Pb2TeCl2 (R-3m)

Pb2TeCl2 was modelled from Sr2TeI2 (R-3m; itself a constructed crystal) by replacing Sr by Pb, then replacing I by Cl.

We optimised the atoms and lattice with plane-wave r2SCAN+rVV10 in our DFT code, keeping the symmetry. We then ran the hybrid HSE06 (our DFT code) and all-electron LDA (VWN)+SOC (FLEUR) on the result. For comparison we relaxed it with rVV10 (our DFT code).

Computing times, on virtual CPUs of a shared AMD EPYC server
Method | k-points | One run
r2SCAN+rVV10 (our DFT code) | 6×6×6 | 33 s on 1 CPU
r2SCAN+rVV10 (VASP) | 6×6×6 | not given
rVV10 (our DFT code) | 6×6×6 | 26 s on 1 CPU
LDA (VWN)+SOC (FLEUR) | 6×6×6 | not given
DD-RSH-CAM (VASP) | 3×3×3 | not given
HSE06 (our DFT code) | 3×3×3 | 27 s on 1 CPU
One run is the wall time to compute the 5-atom cell from scratch, at fixed geometry with those k-points, plus any analysis of its bands, orbitals and charges, which differs between methods. One run of DD-RSH-CAM (VASP) leaves out the run for its permittivity.

The crystal is trigonal (R-3m). Its primitive cell in POSCAR format:
Pb2TeCl2
1.0
2.2414 3.8823 0
-2.2414 3.8823 0
0 -2.5882 9.1343
Pb Te Cl
2 1 2
Direct
0.4045 0.4045 0.2136
0.5955 0.5955 0.7864
0 0 0
0.2127 0.2127 0.6381
0.7873 0.7873 0.3619

Property | Method and value
Band gap (eV) | r2SCAN+rVV10 gives 2.12, HSE06 gives 2.39, rVV10 gives 1.68, LDA (VWN)+SOC gives 1.15
Formation energy (eV/atom) | r2SCAN+rVV10 gives −0.999, rVV10 gives −0.933
Volume per atom (Å³) | r2SCAN+rVV10 gives 31.79, rVV10 gives 32.53
Bulk modulus (GPa) | rVV10 gives 26
Harmonic-mean electron mass (m_e) | r2SCAN+rVV10 gives 0.255, rVV10 gives 0.234
Harmonic-mean hole mass (m_e) | r2SCAN+rVV10 gives 0.99, rVV10 gives 1.00
Shear modulus (GPa) | rVV10 gives 12
Highest TO phonon at Γ (cm⁻¹) | r2SCAN+rVV10 gives 177, rVV10 gives 171

In r2SCAN+rVV10 the gap is direct; the conduction edge is mainly Pb p.

At 0 K, r2SCAN+rVV10 finds no imaginary vibration at the zone centre.